Relaxed structures from a DFT study of these cases:
- Cu in place of one Rh atom in the top plane of the Rh(111) surface
- Cu in place of one Rh atom 2.2 Å below the Rh(111) surface
- Cu in place of one Rh atom 4.3 Å below the Rh(111) surface

They can include metastable forms, forms that only their symmetry keeps from distorting, and reference structures, such as a clean host or a free molecule. Many lattices were held, and may come from another functional. Learned potentials proposed many of the starting structures, and made any amorphous part.

A slab (1 Cu and 53 Rh atoms), relaxed in rev-vdW-DF2 with the first 18 atoms held:
54
Lattice="8.0755 0 0 -4.0377 6.9936 0 0 0 24.5" pbc="T T F"
Rh 1.346 0.777 5.5
Rh 4.038 0.777 5.5
Rh 6.73 0.777 5.5
Rh 0 3.108 5.5
Rh 2.692 3.108 5.5
Rh 5.384 3.108 5.5
Rh -1.346 5.439 5.5
Rh 1.346 5.439 5.5
Rh 4.038 5.439 5.5
Rh 0 0 7.698
Rh 2.692 0 7.698
Rh 5.384 0 7.698
Rh -1.346 2.331 7.698
Rh 1.346 2.331 7.698
Rh 4.038 2.331 7.698
Rh -2.692 4.662 7.698
Rh 0 4.662 7.698
Rh 2.692 4.662 7.698
Rh 0.001 1.554 9.874
Rh 2.691 1.554 9.874
Rh 5.384 1.554 9.894
Rh -1.345 3.886 9.874
Rh 1.346 3.885 9.876
Rh 4.037 3.886 9.874
Rh -2.692 6.216 9.878
Rh 0 6.215 9.874
Rh 2.692 6.215 9.874
Rh 1.346 0.778 12.086
Rh 4.037 0.776 12.086
Rh 6.73 0.776 12.086
Rh -0.002 3.107 12.085
Rh 2.694 3.107 12.085
Rh 5.384 3.109 12.086
Rh -1.345 5.439 12.086
Rh 1.346 5.442 12.085
Rh 4.037 5.439 12.086
Rh 5.384 0.004 14.267
Rh 1.347 2.328 14.269
Rh 4.042 2.329 14.267
Rh 6.726 2.329 14.266
Rh -2.691 4.676 14.269
Rh -0.003 4.664 14.269
Rh 2.696 4.664 14.269
Rh -4.026 6.987 14.269
Rh -1.357 6.987 14.269
Rh 0 1.564 16.42
Rh 2.692 1.563 16.42
Rh 5.385 1.555 16.422
Rh -1.337 3.88 16.42
Rh 1.346 3.886 16.436
Rh 4.029 3.88 16.42
Rh 0.008 6.212 16.42
Rh 2.683 6.212 16.42
Cu -2.692 6.217 16.473

A slab (1 Cu and 53 Rh atoms), relaxed in rev-vdW-DF2 with the first 18 atoms held:
54
Lattice="8.0755 0 0 -4.0377 6.9936 0 0 0 24.5" pbc="T T F"
Rh 1.346 0.777 5.5
Rh 4.038 0.777 5.5
Rh 6.73 0.777 5.5
Rh 0 3.108 5.5
Rh 2.692 3.108 5.5
Rh 5.384 3.108 5.5
Rh -1.346 5.439 5.5
Rh 1.346 5.439 5.5
Rh 4.038 5.439 5.5
Rh 0 0 7.698
Rh 2.692 0 7.698
Rh 5.384 0 7.698
Rh -1.346 2.331 7.698
Rh 1.346 2.331 7.698
Rh 4.038 2.331 7.698
Rh -2.692 4.662 7.698
Rh 0 4.662 7.698
Rh 2.692 4.662 7.698
Rh 0 1.554 9.876
Rh 2.692 1.554 9.876
Rh 5.383 1.554 9.876
Rh -1.35 3.883 9.873
Rh 1.35 3.883 9.873
Rh 4.038 3.885 9.876
Rh -2.692 6.217 9.876
Rh 0 6.221 9.873
Rh 2.692 6.217 9.876
Rh 1.352 0.78 12.088
Rh 4.038 0.773 12.08
Rh 6.724 0.78 12.088
Rh 0 3.11 12.084
Rh 2.688 3.11 12.08
Rh 5.387 3.11 12.08
Rh -1.344 5.439 12.084
Rh 1.344 5.439 12.084
Rh 4.038 5.433 12.088
Cu 4.038 2.331 14.224
Rh 0 0 14.277
Rh 2.692 0.002 14.268
Rh 5.383 0.002 14.268
Rh 1.348 2.331 14.268
Rh 6.728 2.331 14.268
Rh 0 4.662 14.253
Rh 2.693 4.661 14.268
Rh 5.382 4.661 14.268
Rh 0 1.556 16.423
Rh 2.709 1.565 16.391
Rh 5.366 1.564 16.391
Rh -1.348 3.884 16.41
Rh 1.348 3.884 16.41
Rh 4.038 3.865 16.391
Rh -2.69 6.215 16.423
Rh 0 6.219 16.41
Rh 2.69 6.216 16.423

A slab (1 Cu and 53 Rh atoms), relaxed in rev-vdW-DF2 with the first 18 atoms held:
54
Lattice="8.0755 0 0 -4.0377 6.9936 0 0 0 24.5" pbc="T T F"
Rh 1.346 0.777 5.5
Rh 4.038 0.777 5.5
Rh 6.73 0.777 5.5
Rh 0 3.108 5.5
Rh 2.692 3.108 5.5
Rh 5.384 3.108 5.5
Rh -1.346 5.439 5.5
Rh 1.346 5.439 5.5
Rh 4.038 5.439 5.5
Rh 0 0 7.698
Rh 2.692 0 7.698
Rh 5.384 0 7.698
Rh -1.346 2.331 7.698
Rh 1.346 2.331 7.698
Rh 4.038 2.331 7.698
Rh -2.692 4.662 7.698
Rh 0 4.662 7.698
Rh 2.692 4.662 7.698
Rh -0.003 1.552 9.875
Rh 2.692 1.55 9.877
Rh 5.387 1.552 9.875
Rh -1.346 3.885 9.873
Rh 1.343 3.887 9.877
Rh 4.041 3.887 9.877
Rh -2.692 6.216 9.873
Rh 0 6.216 9.873
Rh 2.692 6.219 9.875
Rh 1.345 0.78 12.081
Rh 4.039 0.78 12.081
Rh 6.73 0.777 12.082
Rh 0.002 3.106 12.081
Rh 2.692 3.108 12.089
Rh 5.382 3.106 12.081
Cu -1.346 5.439 12.071
Rh 1.349 5.439 12.081
Rh 4.035 5.439 12.081
Rh -1.345 2.336 14.259
Rh 1.346 2.331 14.263
Rh 4.039 2.331 14.263
Rh -2.681 4.669 14.272
Rh -0.01 4.669 14.272
Rh 2.692 4.663 14.262
Rh -4.034 6.992 14.259
Rh -1.345 6.981 14.272
Rh 1.343 6.992 14.259
Rh -0.001 1.554 16.416
Rh 2.691 1.56 16.418
Rh 5.384 1.554 16.416
Rh -1.346 3.886 16.429
Rh 1.351 3.882 16.418
Rh 4.031 3.882 16.419
Rh -2.691 6.217 16.429
Rh -0.001 6.217 16.429
Rh 2.691 6.216 16.416
